Relaxed structures from a DFT study of IrCp(CO)2 adsorbed on Ir(211)

They can include metastable forms and reference structures, such as a clean host or a free molecule. Learned potentials proposed many of the starting structures, and made any amorphous part.

A slab (C7H5Ir121O2), relaxed in rev-vdW-DF2 with the first 60 atoms held:
135
Lattice="13.643 0 0 -2.7286 13.3674 0 0 0 25" pbc="T T F"
Ir 6.822 0 6
Ir -0.273 1.337 6
Ir 6.276 2.674 6
Ir -0.819 4.01 6
Ir 5.73 5.347 6
Ir -1.364 6.684 6
Ir 5.184 8.02 6
Ir -1.91 9.357 6
Ir 4.639 10.694 6
Ir -2.456 12.031 6
Ir 2.183 0.446 6.788
Ir 8.732 1.782 6.788
Ir 1.637 3.119 6.788
Ir 8.186 4.456 6.788
Ir 1.091 5.792 6.788
Ir 7.64 7.129 6.788
Ir 0.546 8.466 6.788
Ir 7.094 9.803 6.788
Ir 0 11.139 6.788
Ir 6.549 12.476 6.788
Ir 11.187 0.891 7.575
Ir 4.093 2.228 7.575
Ir 10.642 3.565 7.575
Ir 3.547 4.901 7.575
Ir 10.096 6.238 7.575
Ir 3.002 7.575 7.575
Ir 9.55 8.912 7.575
Ir 2.456 10.248 7.575
Ir 9.004 11.585 7.575
Ir 1.91 12.922 7.575
Ir 0 0 8.363
Ir 6.549 1.337 8.363
Ir -0.546 2.674 8.363
Ir 6.003 4.01 8.363
Ir -1.091 5.347 8.363
Ir 5.457 6.684 8.363
Ir -1.637 8.02 8.363
Ir 4.912 9.357 8.363
Ir -2.183 10.694 8.363
Ir 4.366 12.031 8.363
Ir 9.004 0.446 9.151
Ir 1.91 1.782 9.151
Ir 8.459 3.119 9.151
Ir 1.364 4.456 9.151
Ir 7.913 5.792 9.151
Ir 0.819 7.129 9.151
Ir 7.367 8.466 9.151
Ir 0.273 9.803 9.151
Ir 6.822 11.139 9.151
Ir -0.273 12.476 9.151
Ir 4.366 0.891 9.938
Ir 10.914 2.228 9.938
Ir 3.82 3.565 9.938
Ir 10.369 4.901 9.938
Ir 3.274 6.238 9.938
Ir 9.823 7.575 9.938
Ir 2.729 8.912 9.938
Ir 9.277 10.248 9.938
Ir 2.183 11.585 9.938
Ir 8.732 12.922 9.938
Ir 13.338 1.338 10.716
Ir 6.251 2.67 10.715
Ir 12.795 4.005 10.719
Ir 5.706 5.341 10.717
Ir 12.251 6.678 10.717
Ir 5.16 8.018 10.719
Ir 11.705 9.344 10.716
Ir 4.614 10.691 10.718
Ir 11.155 12.025 10.736
Ir 4.077 13.363 10.712
Ir 8.702 1.773 11.45
Ir 7.609 7.127 11.45
Ir 2.14 0.436 11.464
Ir 1.597 3.112 11.452
Ir 8.152 4.449 11.453
Ir 1.052 5.784 11.452
Ir 0.508 8.458 11.452
Ir 7.069 9.801 11.455
Ir -0.041 11.134 11.465
Ir 6.524 12.467 11.456
Ir 11.197 0.864 12.305
Ir 4.095 2.231 12.253
Ir 10.649 3.554 12.264
Ir 3.549 4.904 12.255
Ir 10.098 6.251 12.264
Ir 3.003 7.572 12.255
Ir 9.549 8.941 12.304
Ir 2.461 10.249 12.254
Ir 9.008 11.586 12.305
Ir 1.907 12.924 12.254
Ir -0.002 0.017 13.134
Ir 6.528 1.341 13.132
Ir 13.096 2.671 13.137
Ir 5.994 4.009 13.141
Ir 12.544 5.346 13.139
Ir 5.438 6.673 13.137
Ir -1.639 8.024 13.137
Ir 4.904 9.352 13.146
Ir -2.177 10.678 13.136
Ir 4.356 12.035 13.144
Ir 6.761 11.127 13.741
Ir 8.954 0.473 13.762
Ir 1.908 1.81 13.78
Ir 8.426 3.114 13.775
Ir 1.342 4.457 13.781
Ir 7.88 5.786 13.774
Ir 0.799 7.122 13.781
Ir 7.335 8.424 13.762
Ir 0.285 9.778 13.78
Ir -0.259 12.478 13.81
Ir 4.285 0.885 14.5
Ir 10.79 2.24 14.51
Ir 3.727 3.557 14.501
Ir 10.253 4.879 14.495
Ir 3.175 6.219 14.501
Ir 9.716 7.516 14.509
Ir 2.645 8.884 14.5
Ir 2.111 11.562 14.499
Ir 9.149 10.192 14.65
Ir 8.589 12.924 14.651
Ir -2.44 12.037 15.491
C 0.805 0.248 16.402
C 7.863 10.589 16.421
C -1.34 10.795 16.404
C 7.563 12.05 16.421
H 7.081 9.839 16.535
H 6.548 12.432 16.535
C 9.218 10.414 16.846
C 8.738 12.746 16.846
O 1.073 1.149 17.07
O -0.736 10.076 17.073
C 9.809 11.75 17.136
H 11.462 0.364 17.312
H 9.601 9.505 17.311
H 10.344 11.86 18.086

A slab (C7H5Ir121O2), relaxed in rev-vdW-DF2 with the first 60 atoms held:
135
Lattice="13.643 0 0 -2.7286 13.3674 0 0 0 25" pbc="T T F"
Ir 6.822 0 6
Ir -0.273 1.337 6
Ir 6.276 2.674 6
Ir -0.819 4.01 6
Ir 5.73 5.347 6
Ir -1.364 6.684 6
Ir 5.184 8.02 6
Ir -1.91 9.357 6
Ir 4.639 10.694 6
Ir -2.456 12.031 6
Ir 2.183 0.446 6.788
Ir 8.732 1.782 6.788
Ir 1.637 3.119 6.788
Ir 8.186 4.456 6.788
Ir 1.091 5.792 6.788
Ir 7.64 7.129 6.788
Ir 0.546 8.466 6.788
Ir 7.094 9.803 6.788
Ir 0 11.139 6.788
Ir 6.549 12.476 6.788
Ir 11.187 0.891 7.575
Ir 4.093 2.228 7.575
Ir 10.642 3.565 7.575
Ir 3.547 4.901 7.575
Ir 10.096 6.238 7.575
Ir 3.002 7.575 7.575
Ir 9.55 8.912 7.575
Ir 2.456 10.248 7.575
Ir 9.004 11.585 7.575
Ir 1.91 12.922 7.575
Ir 0 0 8.363
Ir 6.549 1.337 8.363
Ir -0.546 2.674 8.363
Ir 6.003 4.01 8.363
Ir -1.091 5.347 8.363
Ir 5.457 6.684 8.363
Ir -1.637 8.02 8.363
Ir 4.912 9.357 8.363
Ir -2.183 10.694 8.363
Ir 4.366 12.031 8.363
Ir 9.004 0.446 9.151
Ir 1.91 1.782 9.151
Ir 8.459 3.119 9.151
Ir 1.364 4.456 9.151
Ir 7.913 5.792 9.151
Ir 0.819 7.129 9.151
Ir 7.367 8.466 9.151
Ir 0.273 9.803 9.151
Ir 6.822 11.139 9.151
Ir -0.273 12.476 9.151
Ir 4.366 0.891 9.938
Ir 10.914 2.228 9.938
Ir 3.82 3.565 9.938
Ir 10.369 4.901 9.938
Ir 3.274 6.238 9.938
Ir 9.823 7.575 9.938
Ir 2.729 8.912 9.938
Ir 9.277 10.248 9.938
Ir 2.183 11.585 9.938
Ir 8.732 12.922 9.938
Ir 13.343 1.335 10.711
Ir 6.249 2.665 10.727
Ir 12.797 4.008 10.715
Ir 5.705 5.342 10.723
Ir 12.256 6.673 10.71
Ir 5.158 8.017 10.724
Ir 11.706 9.354 10.722
Ir 4.625 10.689 10.72
Ir 11.163 12.045 10.691
Ir 4.069 13.357 10.729
Ir 2.154 0.442 11.459
Ir 8.692 1.772 11.46
Ir 1.605 3.108 11.45
Ir 8.147 4.451 11.458
Ir 1.058 5.784 11.451
Ir 7.606 7.124 11.464
Ir 0.507 8.47 11.465
Ir 7.065 9.794 11.462
Ir -0.036 11.139 11.478
Ir 6.518 12.464 11.465
Ir 11.184 0.893 12.267
Ir 4.1 2.202 12.276
Ir 10.643 3.566 12.261
Ir 3.558 4.892 12.258
Ir 10.094 6.25 12.274
Ir 3.008 7.583 12.263
Ir 9.547 8.914 12.257
Ir 2.462 10.267 12.281
Ir 9.014 11.583 12.264
Ir 1.91 12.907 12.303
Ir 13.623 0.006 13.105
Ir 6.532 1.322 13.14
Ir 13.083 2.677 13.133
Ir 5.99 3.999 13.147
Ir 12.544 5.345 13.132
Ir 5.464 6.686 13.146
Ir 4.92 9.366 13.149
Ir 11.447 10.711 13.078
Ir 4.356 12.033 13.135
Ir 12.003 8.004 13.158
Ir 8.985 0.441 13.785
Ir 1.868 1.807 13.762
Ir 8.432 3.119 13.781
Ir 1.339 4.448 13.778
Ir 7.892 5.786 13.787
Ir 0.808 7.086 13.778
Ir 7.372 8.467 13.802
Ir 0.255 9.747 13.774
Ir 6.825 11.124 13.794
Ir -0.34 12.49 13.814
Ir 10.803 2.215 14.503
Ir 3.715 3.552 14.503
Ir 10.265 4.873 14.505
Ir 3.183 6.203 14.497
Ir 9.767 7.545 14.525
Ir 2.647 8.839 14.494
Ir 8.629 12.932 14.504
Ir 4.209 0.865 14.597
Ir 9.229 10.266 14.617
Ir 2.044 11.483 14.613
Ir -1.812 9.533 15.448
C -0.675 12.526 15.922
H -1.639 13.001 16.139
C 0.564 13.317 16.324
C 10.235 10.499 16.361
C -0.504 11.109 16.435
C 1.009 10.976 16.507
C 1.592 12.29 16.622
C -1.316 8.365 16.803
H 3.159 0.786 17.027
H 1.46 10.111 16.999
H 2.497 12.515 17.187
O 10.028 10.975 17.423
H -0.91 11.023 17.461
O -0.984 7.611 17.617

A slab (C7H5Ir121O2), relaxed in rev-vdW-DF2 with the first 60 atoms held:
135
Lattice="13.643 0 0 -2.7286 13.3674 0 0 0 25" pbc="T T F"
Ir 6.822 0 6
Ir -0.273 1.337 6
Ir 6.276 2.674 6
Ir -0.819 4.01 6
Ir 5.73 5.347 6
Ir -1.364 6.684 6
Ir 5.184 8.02 6
Ir -1.91 9.357 6
Ir 4.639 10.694 6
Ir -2.456 12.031 6
Ir 2.183 0.446 6.788
Ir 8.732 1.782 6.788
Ir 1.637 3.119 6.788
Ir 8.186 4.456 6.788
Ir 1.091 5.792 6.788
Ir 7.64 7.129 6.788
Ir 0.546 8.466 6.788
Ir 7.094 9.803 6.788
Ir 0 11.139 6.788
Ir 6.549 12.476 6.788
Ir 11.187 0.891 7.575
Ir 4.093 2.228 7.575
Ir 10.642 3.565 7.575
Ir 3.547 4.901 7.575
Ir 10.096 6.238 7.575
Ir 3.002 7.575 7.575
Ir 9.55 8.912 7.575
Ir 2.456 10.248 7.575
Ir 9.004 11.585 7.575
Ir 1.91 12.922 7.575
Ir 0 0 8.363
Ir 6.549 1.337 8.363
Ir -0.546 2.674 8.363
Ir 6.003 4.01 8.363
Ir -1.091 5.347 8.363
Ir 5.457 6.684 8.363
Ir -1.637 8.02 8.363
Ir 4.912 9.357 8.363
Ir -2.183 10.694 8.363
Ir 4.366 12.031 8.363
Ir 9.004 0.446 9.151
Ir 1.91 1.782 9.151
Ir 8.459 3.119 9.151
Ir 1.364 4.456 9.151
Ir 7.913 5.792 9.151
Ir 0.819 7.129 9.151
Ir 7.367 8.466 9.151
Ir 0.273 9.803 9.151
Ir 6.822 11.139 9.151
Ir -0.273 12.476 9.151
Ir 4.366 0.891 9.938
Ir 10.914 2.228 9.938
Ir 3.82 3.565 9.938
Ir 10.369 4.901 9.938
Ir 3.274 6.238 9.938
Ir 9.823 7.575 9.938
Ir 2.729 8.912 9.938
Ir 9.277 10.248 9.938
Ir 2.183 11.585 9.938
Ir 8.732 12.922 9.938
Ir 13.346 1.324 10.708
Ir 6.248 2.669 10.721
Ir 12.807 4.003 10.732
Ir 5.708 5.344 10.72
Ir 12.252 6.685 10.711
Ir 5.157 8.015 10.721
Ir 11.708 9.354 10.713
Ir 4.614 10.69 10.718
Ir 11.162 12.025 10.713
Ir 4.067 13.365 10.72
Ir -0.035 11.132 11.45
Ir 2.146 0.448 11.464
Ir 8.7 1.778 11.457
Ir 1.6 3.131 11.5
Ir 8.16 4.445 11.454
Ir 1.067 5.772 11.486
Ir 7.614 7.117 11.452
Ir 0.514 8.45 11.462
Ir 7.056 9.794 11.456
Ir 6.513 12.473 11.458
Ir 11.197 0.9 12.268
Ir 4.091 2.253 12.279
Ir 10.642 3.554 12.263
Ir 3.537 4.9 12.28
Ir 10.102 6.23 12.27
Ir 3.005 7.549 12.281
Ir 9.556 8.914 12.259
Ir 2.461 10.237 12.252
Ir 9.009 11.589 12.267
Ir 1.911 12.932 12.252
Ir 13.635 0.003 13.124
Ir 6.551 1.342 13.146
Ir -0.536 2.679 13.147
Ir 6.014 4.021 13.127
Ir -1.09 5.38 13.091
Ir 5.446 6.691 13.123
Ir 11.993 8.034 13.128
Ir 4.907 9.353 13.143
Ir 11.451 10.699 13.136
Ir 4.351 12.023 13.137
Ir 8.973 0.438 13.775
Ir 1.905 1.745 13.79
Ir 8.428 3.12 13.786
Ir 7.888 5.794 13.778
Ir 0.794 7.158 13.787
Ir 7.345 8.452 13.774
Ir 0.24 9.802 13.778
Ir 6.79 11.134 13.774
Ir -0.299 12.466 13.778
Ir 1.277 4.428 14.203
Ir 4.289 0.821 14.492
Ir 3.803 3.518 14.536
Ir 10.254 4.916 14.518
Ir 9.714 7.564 14.504
Ir 2.625 8.943 14.496
Ir 9.163 10.22 14.499
Ir 2.082 11.564 14.492
Ir 8.623 12.865 14.503
Ir 10.796 2.146 14.61
Ir 3.211 6.264 14.55
Ir 12.569 4.018 15.424
C 11.799 2.336 16.338
C 1.883 4.495 16.361
C 3.029 3.546 16.507
C 2.48 5.859 16.516
C 4.256 4.302 16.555
C 3.916 5.737 16.569
H 2.894 2.556 16.942
H 5.215 3.922 16.907
C 12.401 5.178 16.866
H 4.601 6.497 16.946
H 1.912 6.685 16.945
H 1 4.257 16.963
O 11.95 1.809 17.385
O 12.3 5.918 17.753

A slab (C7H5Ir121O2), relaxed in rev-vdW-DF2 with the first 60 atoms held:
135
Lattice="13.643 0 0 -2.7286 13.3674 0 0 0 25" pbc="T T F"
Ir 6.822 0 6
Ir -0.273 1.337 6
Ir 6.276 2.674 6
Ir -0.819 4.01 6
Ir 5.73 5.347 6
Ir -1.364 6.684 6
Ir 5.184 8.02 6
Ir -1.91 9.357 6
Ir 4.639 10.694 6
Ir -2.456 12.031 6
Ir 2.183 0.446 6.788
Ir 8.732 1.782 6.788
Ir 1.637 3.119 6.788
Ir 8.186 4.456 6.788
Ir 1.091 5.792 6.788
Ir 7.64 7.129 6.788
Ir 0.546 8.466 6.788
Ir 7.094 9.803 6.788
Ir 0 11.139 6.788
Ir 6.549 12.476 6.788
Ir 11.187 0.891 7.575
Ir 4.093 2.228 7.575
Ir 10.642 3.565 7.575
Ir 3.547 4.901 7.575
Ir 10.096 6.238 7.575
Ir 3.002 7.575 7.575
Ir 9.55 8.912 7.575
Ir 2.456 10.248 7.575
Ir 9.004 11.585 7.575
Ir 1.91 12.922 7.575
Ir 0 0 8.363
Ir 6.549 1.337 8.363
Ir -0.546 2.674 8.363
Ir 6.003 4.01 8.363
Ir -1.091 5.347 8.363
Ir 5.457 6.684 8.363
Ir -1.637 8.02 8.363
Ir 4.912 9.357 8.363
Ir -2.183 10.694 8.363
Ir 4.366 12.031 8.363
Ir 9.004 0.446 9.151
Ir 1.91 1.782 9.151
Ir 8.459 3.119 9.151
Ir 1.364 4.456 9.151
Ir 7.913 5.792 9.151
Ir 0.819 7.129 9.151
Ir 7.367 8.466 9.151
Ir 0.273 9.803 9.151
Ir 6.822 11.139 9.151
Ir -0.273 12.476 9.151
Ir 4.366 0.891 9.938
Ir 10.914 2.228 9.938
Ir 3.82 3.565 9.938
Ir 10.369 4.901 9.938
Ir 3.274 6.238 9.938
Ir 9.823 7.575 9.938
Ir 2.729 8.912 9.938
Ir 9.277 10.248 9.938
Ir 2.183 11.585 9.938
Ir 8.732 12.922 9.938
Ir 13.345 1.335 10.72
Ir 6.255 2.664 10.714
Ir 12.797 4.007 10.726
Ir 5.708 5.343 10.718
Ir 12.256 6.679 10.727
Ir 5.16 8.021 10.715
Ir 11.706 9.352 10.723
Ir 4.612 10.693 10.71
Ir 11.162 12.025 10.719
Ir 4.069 13.358 10.71
Ir 6.515 12.47 11.449
Ir 2.144 0.444 11.461
Ir 8.7 1.783 11.46
Ir 1.606 3.118 11.46
Ir 8.158 4.467 11.492
Ir 1.068 5.783 11.457
Ir 7.616 7.109 11.491
Ir 0.517 8.453 11.457
Ir 7.067 9.791 11.459
Ir -0.038 11.131 11.454
Ir 11.194 0.905 12.254
Ir 4.098 2.231 12.264
Ir 10.646 3.591 12.287
Ir 3.542 4.9 12.277
Ir 10.093 6.236 12.289
Ir 3.007 7.574 12.267
Ir 9.561 8.887 12.285
Ir 2.459 10.245 12.263
Ir 9.011 11.577 12.252
Ir 1.911 12.927 12.262
Ir 6.545 1.322 13.12
Ir -0.538 2.678 13.148
Ir 6.005 3.986 13.069
Ir -1.078 5.357 13.143
Ir 5.449 6.707 13.069
Ir 12.002 8.024 13.132
Ir 4.903 9.37 13.12
Ir 11.458 10.688 13.149
Ir 4.357 12.03 13.133
Ir 10.9 13.359 13.137
Ir 8.978 0.431 13.776
Ir 1.9 1.79 13.782
Ir 8.449 3.068 13.776
Ir 1.335 4.451 13.798
Ir 0.815 7.119 13.784
Ir 7.335 8.511 13.778
Ir 0.248 9.798 13.774
Ir 6.789 11.144 13.777
Ir -0.303 12.472 13.773
Ir 7.815 5.771 14.062
Ir 4.267 0.834 14.502
Ir 10.832 2.159 14.497
Ir 2.619 8.927 14.506
Ir 9.172 10.281 14.496
Ir 2.071 11.564 14.497
Ir 8.631 12.903 14.493
Ir 3.755 3.478 14.604
Ir 10.299 4.847 14.557
Ir 3.182 6.294 14.608
Ir 9.733 7.595 14.557
Ir 5.565 5.313 15.397
C 8.175 5.846 16.228
C 4.857 3.627 16.288
C 4.246 6.574 16.299
C 9.29 4.859 16.448
C 8.81 7.193 16.449
C 10.525 5.577 16.632
C 10.228 7.02 16.632
H 9.092 3.862 16.843
H 7.249 5.655 16.832
H 8.234 8.031 16.842
H 11.428 5.166 17.084
H 10.896 7.754 17.084
O 5.11 3.064 17.298
O 4.251 7.18 17.316
